Relaxed surfaces of Cd2Ge2AsP3 (C2)

Miller indices refer to the conventional cell with roughly a = 12.5 Å, b = 5.8 Å, c = 5.9 Å, beta = 117.5°. A slab's termination, or an adsorbate's site, needn't be the most stable one. Unless it was free, the lattice is the bulk crystal's, which may come from another functional.

A (11-1) slab (3 As, 6 Cd, 6 Ge and 9 P atoms), relaxed in r2SCAN with the first 8 atoms held:
24
Lattice="6.8246 0 0 -1.9067 6.5916 0 0 0 24.945" pbc="T T F"
P 0.956 5.8 11.302
Ge 3.179 6.529 11.419
Cd 0.694 3.248 11.525
P 5.141 2.276 11.59
As 4.219 5.589 13.402
Ge 4.138 3.164 13.512
Cd -0.14 6.527 13.509
P 1.905 2.484 13.643
P 5.198 2.622 6.915
P 0.567 5.658 7.379
Cd 4.798 0.232 7.699
Ge 0.269 3.377 7.769
As 1.821 2.349 9.27
Cd 4.32 3.263 9.311
Ge -0.236 6.51 9.388
P 4.358 5.815 9.538
P 5.342 2.455 15.382
Ge 0.733 3.209 15.555
P 0.847 5.561 15.713
Cd 3.268 6.501 15.761
Ge -0.652 6.543 17.147
Cd 3.919 3.453 17.238
As 1.529 2.315 17.676
P 4.308 5.809 18.071

A (001) slab (6 As, 12 Cd, 12 Ge and 18 P atoms), relaxed in r2SCAN:
48
Lattice="5.7965 0 0 0 12.3573 0 0 0 29.8744" pbc="T T F"
As 4.991 11.594 7.521
Cd 5.523 1.803 8.281
P 4.326 4.071 8.419
Cd 2.03 7.696 8.423
P 0.997 10.351 8.615
Ge 0.116 5.814 9.041
Ge 3.044 11.778 9.196
P 1.85 1.42 9.64
P 4.356 7.563 9.712
Ge 2.985 3.397 10.279
Ge 5.523 9.485 10.465
P 1.388 5.009 10.899
P 4.194 11.237 11.129
Cd 0.139 0.792 11.561
Cd 2.925 6.875 11.73
As 4.211 2.709 12.297
As 1.212 8.846 12.303
Cd 0.015 4.651 13.019
Cd 2.78 10.793 13.192
P 1.348 0.432 13.82
P 4.305 6.567 13.852
Ge 2.85 2.17 14.274
Ge 5.724 8.363 14.312
P 1.626 4.071 14.9
P 4.524 10.247 14.974
Ge 2.826 5.955 15.563
Ge 5.748 12.147 15.6
P 1.407 7.751 16.023
P 4.247 1.528 16.054
Cd 5.678 3.525 16.682
Cd 2.913 9.666 16.856
As 4.11 5.472 17.572
As 1.312 11.609 17.578
Cd 0.026 7.443 18.145
Cd 3.037 1.168 18.313
P 1.296 3.08 18.745
P 4.286 9.308 18.976
Ge 2.625 4.832 19.41
Ge 0.087 10.92 19.595
P 4.748 0.54 20.234
P 1.457 6.754 20.163
Ge 0.146 2.54 20.678
Ge 3.015 8.504 20.833
P 3.895 3.967 21.259
Cd 4.928 6.622 21.451
P 1.428 10.247 21.455
Cd 2.625 0.158 21.593
As 2.093 2.723 22.353

A (11-1) slab (3 As, 6 Cd, 6 Ge and 9 P atoms), relaxed in r2SCAN with the first 8 atoms held:
24
Lattice="6.8246 0 0 -1.9067 6.5916 0 0 0 24.9044" pbc="T T F"
As 4.219 5.589 11.302
Ge 4.138 3.164 11.412
Cd -0.14 6.527 11.41
P 1.905 2.484 11.543
P 5.324 2.469 13.314
Ge 0.723 3.198 13.431
Cd 3.156 6.508 13.537
P 0.778 5.537 13.603
As 1.61 2.386 6.798
P 4.271 5.98 7.332
Cd 3.837 3.442 7.679
Ge 1.443 0.299 7.783
P 0.949 5.741 9.189
Cd 0.765 3.135 9.285
Ge 3.161 6.535 9.3
P 5.164 2.276 9.519
As 1.77 2.26 15.396
Ge -0.236 6.431 15.538
Cd 4.261 3.102 15.605
P 4.362 5.686 15.697
Ge 4.866 0.246 17.108
Cd 0.35 3.386 17.292
P 0.85 5.924 17.538
P 5.009 2.271 17.995

A (100) slab (6 As, 12 Cd, 12 Ge and 18 P atoms), relaxed in r2SCAN with the first 20 atoms held:
48
Lattice="5.834 0 0 0 11.593 0 0 0 30.7897" pbc="T T F"
P 0.044 1.318 12.66
As 2.961 4.556 12.66
P 0.044 7.114 12.66
As 2.961 10.353 12.66
Ge 4.457 0.08 14.044
Ge 4.457 5.876 14.044
Cd 1.463 2.905 14.075
Cd 1.463 8.701 14.075
P 3.187 1.516 15.39
P 5.695 4.415 15.4
P 3.187 7.313 15.39
P 5.695 10.211 15.4
Cd 1.585 0.007 16.715
Ge 4.425 2.978 16.745
Cd 1.585 5.803 16.715
Ge 4.425 8.774 16.745
As 0.087 1.658 18.13
P 3.004 4.216 18.13
As 0.087 7.455 18.13
P 3.004 10.012 18.13
As 5.322 8.031 7.021
P 3.402 9.43 7.108
Ge 1.524 8.716 8.49
Cd 4.712 6.138 8.708
Cd 4.115 11.198 8.73
Ge 2.286 3.542 8.851
P 2.711 1.471 9.796
P 0.305 4.354 9.914
P 2.701 7.241 9.926
P 0.331 10.214 9.902
Cd 4.462 2.884 11.207
Cd 4.463 8.701 11.201
Ge 1.473 0.089 11.28
Ge 1.452 5.865 11.3
Ge 1.596 2.967 19.49
Ge 1.576 8.784 19.51
Cd 4.418 5.804 19.589
Cd 4.421 11.578 19.583
P 2.743 1.456 20.876
P 0.347 4.342 20.864
P 2.716 7.316 20.888
P 0.338 10.165 20.994
Ge 0.764 0.643 21.94
Cd 4.169 3.24 22.081
Cd 4.767 8.3 22.06
Ge 1.524 5.818 22.3
P 5.48 6.532 23.682
As 3.561 5.133 23.768

A (30-1) slab (6 As, 12 Cd, 12 Ge and 18 P atoms), relaxed in r2SCAN:
48
Lattice="5.7965 0 0 0 16.0583 0 0 0 24.6024" pbc="T T F"
P 1.356 10.609 6.918
As 1.176 14.397 7.042
P 1.766 6.402 7.11
P 1.476 2.067 7.417
Cd 0.358 4.396 7.645
Cd 0.311 8.388 7.687
Ge 0.286 12.306 7.826
Ge 0.156 0.296 7.969
Cd 2.773 10.24 9.096
Ge 2.676 6.3 9.199
Cd 2.777 14.238 9.24
P 4.147 0.333 9.308
Ge 2.782 2.264 9.35
As 4.086 4.286 9.269
P 4.192 8.11 9.404
P 4.384 12.261 9.385
P 1.324 6.291 11.157
As 1.154 10.144 11.247
P 1.505 2.151 11.315
Ge 5.618 8.093 11.286
Cd 5.746 0.126 11.362
Cd 5.686 4.155 11.372
Ge 5.61 12.172 11.388
P 1.291 13.996 11.362
Cd 2.788 6.009 13.23
Cd 2.847 10.039 13.24
P 4.189 12.227 13.24
Ge 2.712 14.051 13.215
Ge 2.72 2.072 13.317
P 4.403 8.014 13.287
As 4.052 0.02 13.356
P 4.223 3.874 13.445
P 1.294 2.054 15.199
P 1.486 13.962 15.217
As 1.188 5.879 15.333
Ge 5.68 7.9 15.253
P 1.249 9.832 15.294
Ge 5.574 3.864 15.404
Cd 5.675 11.985 15.362
Cd 5.671 15.982 15.506
Ge 3.054 9.869 16.633
Ge 3.184 13.916 16.777
Cd 3.21 1.777 16.915
Cd 3.256 5.769 16.957
P 4.374 8.098 17.185
P 4.664 3.763 17.493
As 4.074 11.826 17.56
P 4.254 15.614 17.684

A (101) slab (6 As, 12 Cd, 12 Ge and 18 P atoms), relaxed in r2SCAN:
48
Lattice="5.7965 0 0 0 15.9308 0 0 0 24.6694" pbc="T T F"
P 1.375 10.118 6.906
As 1.008 14.399 7
P 1.636 6.378 7.114
P 1.307 2.702 7.41
Cd 2.489 12.335 7.632
Cd 2.554 0.432 7.723
Ge 2.471 8.426 7.781
Ge 2.59 4.497 7.987
Cd 0.077 6.459 9.222
Cd 0.14 10.594 9.18
Ge 0.071 14.486 9.204
P 4.542 0.511 9.311
Ge 5.776 2.472 9.325
P 4.402 4.396 9.333
As 4.252 8.518 9.381
P 4.383 12.641 9.375
P 1.456 14.434 11.146
Ge 2.937 12.614 11.248
P 1.688 10.616 11.266
Cd 3.013 0.551 11.372
As 1.319 2.605 11.36
P 1.479 6.796 11.399
Ge 2.933 8.637 11.428
Cd 2.933 4.687 11.48
Ge 0.034 6.722 13.241
Cd 0.034 10.672 13.19
P 4.377 8.564 13.27
As 4.217 12.755 13.309
Cd 0.115 14.809 13.297
Ge 0.038 2.745 13.421
P 4.586 4.744 13.403
P 4.355 0.926 13.523
P 1.484 2.719 15.294
As 1.354 6.841 15.289
P 1.504 10.964 15.336
Ge 2.878 12.887 15.344
Cd 2.975 8.9 15.448
P 1.643 14.849 15.358
Ge 2.969 0.874 15.465
Cd 3.039 4.766 15.489
Ge 5.488 10.862 16.683
Ge 5.369 6.934 16.888
Cd 5.452 14.927 16.946
Cd 5.388 3.025 17.038
P 4.206 12.658 17.26
P 4.534 8.982 17.555
As 3.907 0.961 17.67
P 4.273 5.242 17.764

A (210) slab (6 As, 12 Cd, 12 Ge and 18 P atoms), relaxed in r2SCAN with the first 16 atoms held:
48
Lattice="5.834 0 0 0.0874 15.9398 0 0 0 24.5592" pbc="T T F"
As 0.087 8.714 11.168
Ge 1.552 14.586 11.245
Cd 1.463 2.622 11.341
P 5.695 4.63 11.269
Cd 1.585 6.542 11.273
Ge 1.584 10.624 11.269
P 0.314 12.593 11.262
P 0.044 0.497 11.402
Ge 4.425 4.508 13.234
As 3.048 14.576 13.157
Ge 4.457 0.546 13.259
P 3.187 2.515 13.251
Cd 4.423 8.484 13.331
P 2.822 10.492 13.258
Cd 4.546 12.404 13.262
P 3.004 6.359 13.391
As 5.791 13.055 6.809
P 0.159 0.862 7.109
P 5.458 8.794 7.097
P 5.733 4.614 7.336
Cd 1.14 6.875 7.702
Cd 1.066 10.797 7.668
Ge 1.158 14.79 7.741
Ge 1.13 2.779 7.886
Cd 4.461 0.619 9.242
As 3.05 2.829 9.218
Ge 4.479 8.724 9.159
Cd 4.539 12.629 9.198
Ge 4.454 4.836 9.276
P 3.163 6.755 9.251
P 2.844 14.651 9.304
P 3.002 10.575 9.371
P 5.731 0.46 15.217
As 0.074 4.515 15.206
Ge 1.552 10.314 15.234
Cd 1.659 2.403 15.348
Ge 1.636 6.415 15.344
P 0.296 8.368 15.261
P 0.206 12.256 15.341
Cd 1.567 14.4 15.371
Ge 4.201 12.365 16.633
Ge 4.023 0.369 16.756
Cd 3.892 4.257 16.945
Cd 4.16 8.201 16.851
As 2.859 10.511 17.298
P 2.566 6.345 17.431
P 3.238 14.28 17.41
P 2.875 2.012 17.653

A (40-1) slab (8 As, 16 Cd, 16 Ge and 24 P atoms), relaxed in r2SCAN with the first 26 atoms held:
64
Lattice="5.7965 0 0 0 20.7139 0 0 0 26.7046" pbc="T T F"
P 1.382 9.172 11.154
P 4.28 19.529 11.154
Cd 2.892 0.974 11.36
Cd 5.79 11.331 11.36
P 4.479 2.926 11.812
P 1.581 13.283 11.812
Cd 2.892 4.878 12.264
Cd 5.79 15.235 12.264
P 4.28 7.037 12.47
P 1.382 17.394 12.47
Ge 2.819 8.804 12.967
Ge 5.717 19.161 12.967
As 1.24 0.449 13.352
As 4.138 10.806 13.352
Ge 5.717 2.451 13.738
Ge 2.819 12.808 13.738
P 1.382 4.218 14.235
P 4.28 14.575 14.235
Cd 5.79 6.377 14.441
Cd 2.892 16.734 14.441
P 1.581 8.329 14.893
P 4.479 18.686 14.893
Cd 5.79 10.281 15.345
Cd 2.892 20.638 15.345
P 4.28 2.083 15.551
P 1.382 12.44 15.551
As 3.41 19.913 7.434
P 4.315 3.358 7.955
P 1.54 14.005 7.997
Ge 2.984 1.474 8.271
Ge 0.532 11.918 8.365
P 4.74 7.791 8.497
Cd 3.326 5.69 8.63
Cd 0.474 16.205 8.556
P 1.868 18.526 8.614
Cd 5.609 19.961 9.04
P 4.239 11.943 9.314
Cd 3.182 9.556 9.371
P 1.122 1.439 9.508
Ge 5.688 3.38 9.868
Ge 2.885 13.793 9.864
As 1.24 5.37 10.212
As 4.196 15.85 10.217
Ge 5.665 7.397 10.567
Ge 2.81 17.833 10.667
Ge 5.709 14.136 16.038
Ge 2.766 3.858 16.138
As 4.138 5.885 16.492
As 1.298 16.118 16.487
Ge 2.79 7.875 16.837
Ge 5.783 18.176 16.841
P 4.02 9.816 17.196
Cd 0.284 1.699 17.333
P 1.341 20.025 17.391
Cd 2.71 12.008 17.665
Cd 0.428 5.565 18.075
P 4.766 13.443 18.09
Cd 3.372 15.764 18.149
P 1.842 3.464 18.207
Ge 3.431 20.051 18.34
Ge 0.086 9.781 18.434
P 1.417 7.897 18.75
P 4.439 17.964 18.708
As 0.512 12.056 19.271

A (201) slab (8 As, 16 Cd, 16 Ge and 24 P atoms), relaxed in r2SCAN with the first 26 atoms held:
64
Lattice="10.6835 0 0 -3.145 11.1583 0 0 0 26.7934" pbc="T T F"
P 2.344 5.247 11.174
P 0.772 10.827 11.174
Cd 0.77 3.235 11.444
Cd -0.803 8.814 11.444
As 9.06 4.276 11.845
As 7.487 9.855 11.845
Cd 7.563 2.138 12.246
Cd 5.99 7.717 12.246
P 5.169 3.032 12.516
P 3.597 8.612 12.516
Ge 3.835 1.164 12.98
Ge 2.263 6.743 12.98
P 1.632 1.829 13.397
P 0.06 7.408 13.397
Ge 0.102 0.111 13.813
Ge -1.471 5.69 13.813
P 8.672 1.008 14.277
P 7.099 6.588 14.277
Cd 5.525 4.575 14.547
Cd 3.952 10.154 14.547
As 4.704 0.037 14.948
As 3.131 5.616 14.948
Cd 1.634 3.479 15.349
Cd 0.062 9.058 15.349
P -0.76 4.373 15.62
P -2.332 9.952 15.62
P 0.425 9.975 7.572
P 7.047 9.794 7.845
P 8.424 3.94 8.087
Ge -1.483 8.964 8.249
As 4.225 3.262 8.412
As 2.321 8.834 8.397
Ge 0.023 3.748 8.495
Cd 5.86 7.79 8.66
Cd 6.611 2.268 8.767
Cd 3.128 0.985 9.078
Cd 1.365 6.516 9.224
P 0.593 1.672 9.329
P -1.101 7.142 9.514
Ge 8.133 5.345 9.865
Ge 6.68 11.059 9.861
P 7.556 0.431 10.244
P 5.945 6.006 10.353
Ge 4.392 4.21 10.599
Ge 2.822 9.863 10.648
Ge 7.109 8.08 16.149
Ge 8.68 2.409 16.188
P 6.398 3.046 16.427
P 4.879 8.792 16.528
Ge 4.752 1.415 16.949
Ge 3.373 7.071 16.9
P 1.179 7.739 17.274
P 2.628 2.286 17.48
Cd -0.706 6.024 17.511
Cd 0.782 0.36 17.724
Cd 5.758 4.71 18.085
Cd 4.527 10.802 18.088
As 9.3 1.676 18.379
Ge 2.016 4.313 18.384
As 8.046 7.525 18.43
Ge 0.631 9.552 18.485
P 5.246 0.13 18.855
P 3.771 5.871 18.86
P -1.517 9.464 19.19

A (10-1) slab (8 As, 16 Cd, 16 Ge and 24 P atoms), relaxed in r2SCAN:
64
Lattice="10.9401 0 0 0 11.593 0 0 0 26.0476" pbc="T T F"
As 4.649 9.601 7.137
P 0.867 10.789 7.227
P 2.231 0.935 7.412
P 3.195 7.773 7.422
Ge 1.152 3.112 8.523
Ge 4.279 5.719 8.617
Ge 1.629 9.036 8.752
Cd 9.967 11.341 8.847
Ge 3.856 11.386 8.791
Cd 6.019 3.62 8.949
Cd 10.271 5.11 8.88
Cd 6.417 8.944 8.92
P 2.682 4.409 9.829
P 5.385 1.268 9.89
As 10.934 7.524 9.88
As 10.848 1.795 10.153
P 5.479 6.992 10.177
P 8.174 10.207 10.21
P 8.151 4.41 10.305
P 2.729 10.195 10.384
Ge 6.786 0.111 11.44
Cd 3.93 2.863 11.431
Cd 1.383 5.826 11.523
Ge 9.523 8.748 11.517
Ge 6.878 5.892 11.614
Cd 4.176 8.568 11.643
Cd 1.195 0.123 11.688
Ge 9.414 2.955 11.659
P 8.095 1.45 12.821
P 8.187 7.362 12.828
P 10.911 4.208 13.012
As 5.324 4.57 13.005
P 10.829 10.005 13.036
As 5.477 10.367 13.042
P 2.614 1.565 13.219
P 2.705 7.246 13.227
Ge 3.922 0.095 14.434
Cd 6.624 2.771 14.404
Cd 9.606 5.919 14.36
Ge 1.386 8.751 14.389
Cd 9.417 0.029 14.524
Ge 1.277 2.952 14.53
Ge 4.015 5.907 14.608
Cd 6.87 8.659 14.617
P 8.071 4.398 15.663
P 2.65 10.206 15.743
P 2.627 4.41 15.837
P 5.321 1.196 15.871
As 10.893 7.592 15.895
As 10.807 1.727 16.168
P 5.415 7.064 16.157
P 8.118 10.206 16.219
Cd 4.383 3.147 17.128
Cd 4.781 9.417 17.099
Cd 0.833 5.544 17.201
Cd 0.529 10.906 17.168
Ge 9.172 3.239 17.295
Ge 6.944 5.589 17.257
Ge 6.522 11.516 17.43
Ge 9.648 8.908 17.525
P 7.605 1.976 18.626
P 8.569 6.731 18.636
P 9.934 4.993 18.821
As 6.152 3.805 18.911

A (310) slab (8 As, 16 Cd, 16 Ge and 24 P atoms), relaxed in r2SCAN with the first 24 atoms held:
64
Lattice="10.6665 0 0 3.1431 11.2367 0 0 0 26.7264" pbc="T T F"
Cd 1.996 0.906 11.142
Cd 3.567 6.525 11.142
P 4.338 1.915 11.459
P 5.909 7.533 11.459
Cd 7.251 5.367 11.833
Cd 8.822 10.985 11.833
As 8.155 0.612 12.151
As 9.726 6.23 12.151
Ge 11.109 4.29 12.62
Ge 12.68 9.908 12.62
P 2.646 4.992 12.994
P 4.217 10.61 12.994
Ge 4.198 3.272 13.363
Ge 5.77 8.891 13.363
P 6.3 4.159 13.876
P 7.872 9.778 13.876
Cd 7.937 2.228 14.228
Cd 9.509 7.846 14.228
P 10.279 3.236 14.546
P 11.851 8.855 14.546
Cd 0.954 1.07 14.92
Cd 2.526 6.689 14.92
As 3.43 1.934 15.238
As 5.001 7.552 15.238
P 5 1.655 7.8
P 5.961 6.68 7.945
P 10.636 6.439 8.147
P 9.021 0.883 8.159
Ge 2.764 1.464 8.203
Cd 8.251 5.566 8.386
Cd 9.849 11.123 8.489
Cd 1.241 4.401 8.908
As 4.242 5.309 8.859
As 5.29 10.471 8.9
Cd 13.353 10.149 9.09
Ge 6.625 8.442 9.451
Ge 5.237 3.142 9.558
P 8.847 9.225 9.875
P 7.451 3.681 9.962
Ge 8.922 1.908 10.203
Ge 10.443 7.512 10.183
P 11.04 2.835 10.795
P 12.559 8.43 10.786
Ge 6.286 5.612 15.748
Ge 7.991 11.218 15.671
P 7.061 0.699 16.143
P 8.523 6.332 16.142
Ge 9.99 4.546 16.469
Ge 11.773 10.188 16.479
P 1.525 5.257 16.839
P 3.286 10.959 16.992
Cd 3.344 3.529 17.325
Cd 5.006 9.027 17.424
Cd 9.003 8.271 17.721
P 7.265 10.228 17.684
P 5.344 5.027 17.863
Cd 6.888 2.393 18.109
Ge 2.181 6.985 18.113
Ge 11.025 1.556 18.293
As 9.404 3.348 18.567
As 11.405 8.901 18.57
P 4.377 6.825 18.789
Ge 4.327 1.04 18.86
P 2.327 2.098 19.34

A (31-1) slab (16 As, 32 Cd, 32 Ge and 48 P atoms), relaxed in r2SCAN with the first 44 atoms held:
128
Lattice="10.6665 0 0 3.8531 21.1617 0 0 0 27.4973" pbc="T T F"
Cd 4.632 2.49 12.791
Ge 0.774 3.824 12.802
Ge 7.685 5.084 12.812
Cd 10.929 7.78 12.791
Ge 7.071 9.114 12.802
Ge 3.315 10.374 12.812
Cd 6.559 13.071 12.791
Ge 2.701 14.405 12.802
Ge 9.611 15.664 12.812
Cd 12.855 18.361 12.791
Ge 8.997 19.695 12.802
Ge 5.241 20.955 12.812
Cd 8.316 1.146 12.905
Cd 3.946 6.436 12.905
Cd 10.242 11.727 12.905
Cd 5.872 17.017 12.905
P 9.237 3.472 13.515
P 4.868 8.762 13.515
P 11.164 14.052 13.515
P 6.794 19.343 13.515
As 2.157 1.974 13.553
As 8.453 7.265 13.553
As 4.084 12.555 13.553
As 10.38 17.845 13.553
P 5.583 4.662 13.746
P 11.879 9.953 13.746
P 7.509 15.243 13.746
P 13.806 20.533 13.746
P 5.974 0.512 13.752
P 1.604 5.803 13.752
P 7.9 11.093 13.752
P 3.53 16.384 13.752
Ge 6.113 0.521 16.09
Cd 9.357 3.217 16.069
Ge 5.499 4.551 16.08
Ge 1.743 5.811 16.09
Cd 4.987 8.508 16.069
Ge 11.796 9.842 16.08
Ge 8.04 11.101 16.09
Cd 11.284 13.798 16.069
Ge 7.426 15.132 16.08
Ge 3.67 16.392 16.09
Cd 6.914 19.088 16.069
Ge 13.722 20.423 16.08
P 14.137 19.898 7.348
P 12.193 20.449 7.352
Ge 6.566 3.184 9.088
Ge 2.849 4.258 9.112
Ge 9.156 9.763 9.142
Ge 8.528 13.745 9.101
Ge 4.79 14.864 9.091
Ge 4.093 18.995 9.523
Ge 11.326 20.266 9.606
Cd 3.653 0.589 10.008
Ge 2.234 8.303 10.019
Cd 7.968 17.568 9.996
Cd 10.382 1.77 10.058
Cd 9.872 5.757 10.078
Cd 6.115 7.05 10.085
Cd 5.609 11.181 10.06
Cd 12.217 12.339 10.051
Cd 11.766 16.226 10.055
As 3.615 6.418 10.186
P 10.672 8.144 10.154
P 6.411 13.52 10.24
As 5.464 17.081 10.151
As 7.872 1.378 10.301
P 4.475 2.91 10.251
As 9.736 11.875 10.271
P 12.668 18.574 10.353
P 9.099 19.816 10.38
P 0.902 3.944 10.474
P 7.496 4.975 10.468
P 7.191 9.261 10.464
P 3.157 10.371 10.456
P 2.837 14.481 10.461
P 9.394 15.566 10.469
P 5.089 20.943 10.461
Cd 2.359 1.958 16.171
Cd 8.692 7.274 16.196
Cd 4.305 12.518 16.206
Cd 10.556 17.737 16.166
P 11.512 20.113 16.735
P 5.227 14.845 16.835
As 6.863 2.714 16.882
P 3.305 4.237 16.868
P 10.307 5.389 16.873
P 9.611 9.555 16.851
P 5.942 10.677 16.903
P 12.23 15.965 16.895
P 4.008 0.144 16.996
P 10.671 1.27 17.05
P 6.389 6.556 17.029
P 12.663 11.838 17.032
As 2.354 7.948 17.132
As 8.631 13.252 17.148
P 8.26 17.135 17.07
As 4.226 18.544 17.178
Ge 1.002 1.573 19.083
Ge 10.65 5.567 19.126
Cd 7.523 3.747 19.154
P 11.98 7.607 19.233
Ge 6.296 10.821 19.173
P 7.522 12.938 19.22
Ge 12.537 15.92 19.174
P 13.73 18.147 19.236
Cd 11.532 19.429 19.17
Ge 7.891 20.741 19.208
Cd 3.534 4.873 19.354
Ge 6.794 6.888 19.407
Cd 10.069 9.643 19.437
Ge 2.398 11.95 19.424
Cd 5.598 14.79 19.439
Ge 8.609 17.024 19.453
As 1.186 3.637 20.211
Cd 3.808 8.292 20.248
As 7.578 9.036 20.239
Cd 9.97 13.356 20.21
Cd 5.435 18.47 20.227
P 8.604 5.585 20.347
P 4.248 10.779 20.324
As 3.145 14.172 20.267
P 10.481 15.891 20.309
P 5.97 21.105 20.31
As 9.298 19.277 20.431
P 5.084 6.152 20.789
P 11.325 11.352 20.788
P 6.85 16.549 20.825
